Relaxed structures: P-3m1 Ta2C(0001) on I-42d CuGaSe2(101)

8 cells of Ta2C(0001) on 2 of CuGaSe2(101), with [1-100] along [010]; the film is strained by +4.1% and −0.3% in the plane and −1.1% along its normal. The learned potential PET-MAD placed the film on the substrate, for up to three pairs of terminations. DFT then relaxed up to 6 Å on each side of the interface, with the rest of the substrate held and the rest of the film rigid, and the same atoms of each slab alone.

The interface (24 C, 20 Cu, 20 Ga, 40 Se and 48 Ta atoms), relaxed in r2SCAN+rVV10:
152
Lattice="5.5943 0 0 0 12.3769 0 0 0 51.2" pbc="T T F"
Se 3.815 1.667 6.639
Se 1.018 7.855 6.639
Cu 5.514 0.382 7.33
Cu 2.717 6.571 7.33
Cu 5.272 2.949 7.925
Cu 2.475 9.137 7.925
Se 4.3 5.226 8.222
Se 1.503 11.415 8.222
Ga 2.882 1.01 8.731
Ga 0.085 7.199 8.731
Se 1.42 2.841 9.476
Se 4.217 9.029 9.476
Ga 2.802 4.752 10.072
Ga 0.004 10.941 10.072
Se 4.192 0.419 10.711
Se 1.395 6.607 10.711
Cu 5.589 2.265 11.314
Cu 2.792 8.454 11.314
Se 4.217 4.126 11.938
Se 1.42 10.314 11.938
Cu 0 5.989 12.562
Cu 2.797 12.177 12.562
Se 1.399 1.654 13.166
Se 4.196 7.842 13.166
Ga 2.797 3.527 13.809
Ga 0 9.715 13.809
Se 1.377 5.39 14.433
Se 4.174 11.579 14.433
Ga 0 1.065 15.057
Ga 2.797 7.253 15.057
Se 4.196 2.938 15.7
Se 1.399 9.126 15.7
Cu 0 4.791 16.305
Cu 2.797 10.98 16.305
Se 1.42 0.466 16.928
Se 4.217 6.654 16.928
Cu 2.797 2.329 17.552
Cu 0 8.518 17.552
Se 1.399 4.183 18.157
Se 4.196 10.371 18.157
Ga 2.797 6.055 18.8
Ga 0 12.244 18.8
Se 4.174 1.73 19.423
Se 1.377 7.919 19.423
Ga 0 3.593 20.047
Ga 2.797 9.782 20.047
Se 4.196 5.466 20.69
Se 1.399 11.655 20.69
Cu 2.797 1.131 21.295
Cu 0 7.32 21.295
Se 1.42 2.994 21.919
Se 4.217 9.183 21.919
Cu 2.797 4.858 22.542
Cu 0 11.046 22.542
Se 4.196 0.523 23.147
Se 1.399 6.711 23.147
Ga 0 2.396 23.79
Ga 2.797 8.584 23.79
Se 4.174 4.259 24.414
Se 1.377 10.447 24.414
Ga 0 6.122 25.037
Ga 2.797 12.31 25.037
Se 1.334 1.761 25.711
Se 4.199 7.986 25.682
Cu 2.704 3.654 26.237
Cu 0.006 9.825 26.336
Se 4.138 11.645 26.923
Se 1.235 5.423 26.956
Cu 2.874 7.084 27.468
Cu 0.124 0.923 27.733
Se 4.049 2.845 28.063
Se 1.543 9.1 28.103
Ga 4.52 5.401 28.159
Ga 1.909 11.662 28.156
Ga 3.247 2.932 30.268
Ga 1.156 9.167 30.409
Se 0.453 1.295 30.501
Se 0.62 4.62 30.483
Se 4.076 7.568 30.547
Se 3.269 11.902 30.515
Ta 2.31 1.313 32.352
Ta 5.184 2.917 32.373
Ta 2.342 4.412 32.449
Ta 5.153 5.998 32.422
Ta 5.114 12.145 32.388
Ta 2.375 7.588 32.465
Ta 5.154 9.069 32.485
Ta 2.316 10.628 32.503
C 3.285 2.883 33.637
C 3.284 5.977 33.635
C 0.473 1.342 33.653
C 0.505 4.426 33.676
C 0.472 7.542 33.672
C 3.277 9.078 33.685
C 0.482 10.64 33.691
C 3.275 12.174 33.678
Ta 4.215 1.348 34.854
Ta 1.429 2.879 34.872
Ta 4.223 4.439 34.867
Ta 1.427 5.993 34.878
Ta 4.215 7.521 34.898
Ta 1.413 9.073 34.904
Ta 4.223 10.616 34.895
Ta 1.411 12.178 34.881
Ta 2.407 1.345 37.308
Ta 5.204 2.893 37.308
Ta 2.407 4.44 37.308
Ta 5.204 5.987 37.308
Ta 2.407 7.534 37.308
Ta 5.204 9.081 37.308
Ta 2.407 10.628 37.308
Ta 5.204 12.175 37.308
C 0.539 1.347 38.537
C 3.336 2.894 38.537
C 0.539 4.441 38.537
C 3.336 5.988 38.537
C 0.539 7.535 38.537
C 3.336 9.082 38.537
C 0.539 10.629 38.537
C 3.336 12.176 38.537
Ta 4.267 1.347 39.766
Ta 1.47 2.894 39.766
Ta 4.267 4.441 39.766
Ta 1.47 5.988 39.766
Ta 4.267 7.535 39.766
Ta 1.47 9.082 39.766
Ta 4.267 10.629 39.766
Ta 1.47 12.177 39.766
Ta 2.412 1.346 42.178
Ta 5.209 2.893 42.178
Ta 2.412 4.441 42.178
Ta 5.209 5.988 42.178
Ta 2.412 7.535 42.178
Ta 5.209 9.082 42.178
Ta 2.412 10.629 42.178
Ta 5.209 12.176 42.178
C 0.549 1.347 43.385
C 3.346 2.894 43.385
C 0.549 4.441 43.385
C 3.346 5.988 43.385
C 0.549 7.535 43.385
C 3.346 9.082 43.385
C 0.549 10.63 43.385
C 3.346 12.177 43.385
Ta 4.271 1.346 44.613
Ta 1.474 2.893 44.613
Ta 4.271 4.44 44.613
Ta 1.474 5.987 44.613
Ta 4.271 7.534 44.613
Ta 1.474 9.081 44.613
Ta 4.271 10.628 44.613
Ta 1.474 12.175 44.613

The strained slab of P-3m1 Ta2C(0001) alone (24 C and 48 Ta atoms), relaxed in r2SCAN+rVV10:
72
Lattice="5.5943 0 0 0 12.3769 0 0 0 25.6" pbc="T T F"
Ta 2.289 1.34 6.7
Ta 5.086 2.887 6.7
Ta 2.289 4.434 6.7
Ta 5.086 5.981 6.7
Ta 2.289 7.528 6.7
Ta 5.086 9.076 6.7
Ta 2.289 10.623 6.7
Ta 5.086 12.17 6.7
C 0.43 1.34 7.892
C 3.227 2.887 7.892
C 0.43 4.434 7.892
C 3.227 5.981 7.892
C 0.43 7.528 7.892
C 3.227 9.076 7.892
C 0.43 10.623 7.892
C 3.227 12.17 7.892
Ta 4.169 1.34 9.126
Ta 1.371 2.887 9.126
Ta 4.169 4.434 9.126
Ta 1.371 5.981 9.126
Ta 4.169 7.529 9.126
Ta 1.371 9.076 9.126
Ta 4.169 10.623 9.126
Ta 1.371 12.17 9.126
Ta 2.343 1.34 11.572
Ta 5.14 2.887 11.572
Ta 2.343 4.434 11.572
Ta 5.14 5.982 11.572
Ta 2.343 7.529 11.572
Ta 5.14 9.076 11.572
Ta 2.343 10.623 11.572
Ta 5.14 12.17 11.572
C 0.476 1.341 12.801
C 3.273 2.889 12.801
C 0.476 4.436 12.801
C 3.273 5.983 12.801
C 0.476 7.53 12.801
C 3.273 9.077 12.801
C 0.476 10.624 12.801
C 3.273 12.171 12.801
Ta 4.203 1.341 14.03
Ta 1.406 2.889 14.03
Ta 4.203 4.436 14.03
Ta 1.406 5.983 14.03
Ta 4.203 7.53 14.03
Ta 1.406 9.077 14.03
Ta 4.203 10.624 14.03
Ta 1.406 12.171 14.03
Ta 2.348 1.341 16.442
Ta 5.145 2.888 16.442
Ta 2.348 4.435 16.442
Ta 5.145 5.982 16.442
Ta 2.348 7.529 16.442
Ta 5.145 9.077 16.442
Ta 2.348 10.624 16.442
Ta 5.145 12.171 16.442
C 0.486 1.342 17.649
C 3.283 2.889 17.649
C 0.486 4.436 17.649
C 3.283 5.983 17.649
C 0.486 7.53 17.649
C 3.283 9.077 17.649
C 0.486 10.624 17.649
C 3.283 12.171 17.649
Ta 4.207 1.34 18.877
Ta 1.41 2.888 18.877
Ta 4.207 4.435 18.877
Ta 1.41 5.982 18.877
Ta 4.207 7.529 18.877
Ta 1.41 9.076 18.877
Ta 4.207 10.623 18.877
Ta 1.41 12.17 18.877

The interface (24 C, 20 Cu, 20 Ga, 40 Se and 48 Ta atoms), relaxed in r2SCAN+rVV10:
152
Lattice="5.5943 0 0 0 12.3769 0 0 0 51.2" pbc="T T F"
Se 4.212 5.305 6.599
Se 1.415 11.493 6.599
Se 1.314 2.914 7.61
Se 4.111 9.103 7.61
Ga 2.404 0.838 7.787
Ga 5.201 7.027 7.787
Ga 2.785 4.657 8.384
Ga 5.582 10.845 8.384
Se 4.281 0.423 9.163
Se 1.484 6.612 9.163
Cu 0.112 2.336 9.603
Cu 2.91 8.524 9.603
Se 4.198 4.105 10.3
Se 1.401 10.294 10.3
Cu 5.562 5.978 10.916
Cu 2.765 12.167 10.916
Se 1.393 1.666 11.534
Se 4.191 7.855 11.534
Ga 2.797 3.527 12.175
Ga 0 9.715 12.175
Se 1.377 5.39 12.799
Se 4.174 11.579 12.799
Ga 0 1.065 13.423
Ga 2.797 7.253 13.423
Se 4.196 2.938 14.066
Se 1.399 9.126 14.066
Cu 0 4.791 14.67
Cu 2.797 10.98 14.67
Se 1.42 0.466 15.294
Se 4.217 6.654 15.294
Cu 2.797 2.329 15.918
Cu 0 8.518 15.918
Se 1.399 4.183 16.522
Se 4.196 10.371 16.522
Ga 2.797 6.055 17.166
Ga 0 12.244 17.166
Se 4.174 1.73 17.789
Se 1.377 7.919 17.789
Ga 0 3.593 18.413
Ga 2.797 9.782 18.413
Se 4.196 5.466 19.056
Se 1.399 11.655 19.056
Cu 2.797 1.131 19.661
Cu 0 7.32 19.661
Se 1.42 2.994 20.284
Se 4.217 9.183 20.284
Cu 2.797 4.858 20.908
Cu 0 11.046 20.908
Se 4.196 0.523 21.513
Se 1.399 6.711 21.513
Ga 0 2.396 22.156
Ga 2.797 8.584 22.156
Se 4.174 4.259 22.779
Se 1.377 10.447 22.779
Ga 0 6.122 23.403
Ga 2.797 12.31 23.403
Se 1.399 1.806 24.046
Se 4.196 7.995 24.046
Cu 2.797 3.66 24.651
Cu 0 9.848 24.651
Se 1.42 5.523 25.275
Se 4.217 11.711 25.275
Cu 0.022 1.188 25.947
Cu 2.834 7.341 25.907
Se 4.216 3.039 26.534
Se 1.429 9.217 26.457
Ga 5.576 4.963 27.144
Ga 2.712 11.176 27.091
Se 1.317 0.598 27.942
Se 4.097 6.772 27.858
Ga 5.429 8.741 28.182
Ga 2.804 2.451 28.46
Se 1.716 4.596 28.816
Se 4.24 10.711 28.853
Cu 3.405 6.072 30.324
Cu 1.078 0.102 30.405
Se 4.188 1.932 30.448
Cu 0.221 4.928 30.546
Se 0.49 8.099 30.524
Cu 3.035 9.655 30.537
Ta 4.991 0.331 32.449
Ta 2.19 1.871 32.419
Ta 4.958 3.435 32.446
Ta 4.938 6.516 32.415
Ta 2.187 8.07 32.45
Ta 4.946 9.637 32.438
Ta 2.155 4.942 32.457
Ta 2.163 11.217 32.476
C 1.237 6.495 33.642
C 4.042 8.094 33.647
C 1.236 9.626 33.638
C 1.218 0.357 33.7
C 4.006 1.872 33.676
C 1.223 3.413 33.667
C 4.016 4.967 33.659
C 4.025 11.188 33.672
Ta 3.083 0.332 34.904
Ta 0.286 1.891 34.89
Ta 3.076 3.435 34.898
Ta 0.286 4.981 34.877
Ta 3.09 6.532 34.878
Ta 0.288 8.065 34.874
Ta 3.089 9.622 34.88
Ta 0.278 11.155 34.888
Ta 4.894 0.337 37.319
Ta 2.096 1.884 37.319
Ta 4.894 3.432 37.319
Ta 2.096 4.979 37.319
Ta 4.894 6.526 37.319
Ta 2.096 8.073 37.319
Ta 4.894 9.62 37.319
Ta 2.096 11.167 37.319
C 1.167 0.338 38.548
C 3.964 1.886 38.548
C 1.167 3.433 38.548
C 3.964 4.98 38.548
C 1.167 6.527 38.548
C 3.964 8.074 38.548
C 1.167 9.621 38.548
C 3.964 11.168 38.548
Ta 3.033 0.338 39.777
Ta 0.236 1.886 39.777
Ta 3.033 3.433 39.777
Ta 0.236 4.98 39.777
Ta 3.033 6.527 39.777
Ta 0.236 8.074 39.777
Ta 3.033 9.621 39.777
Ta 0.236 11.168 39.777
Ta 4.889 0.338 42.19
Ta 2.091 1.885 42.19
Ta 4.889 3.432 42.19
Ta 2.091 4.979 42.19
Ta 4.889 6.527 42.19
Ta 2.091 8.074 42.19
Ta 4.889 9.621 42.19
Ta 2.091 11.168 42.19
C 1.157 0.339 43.396
C 3.954 1.886 43.396
C 1.157 3.433 43.396
C 3.954 4.98 43.396
C 1.157 6.527 43.396
C 3.954 8.074 43.396
C 1.157 9.621 43.396
C 3.954 11.168 43.396
Ta 3.029 0.338 44.624
Ta 0.232 1.885 44.624
Ta 3.029 3.432 44.624
Ta 0.232 4.979 44.624
Ta 3.029 6.526 44.624
Ta 0.232 8.073 44.624
Ta 3.029 9.62 44.624
Ta 0.232 11.167 44.624
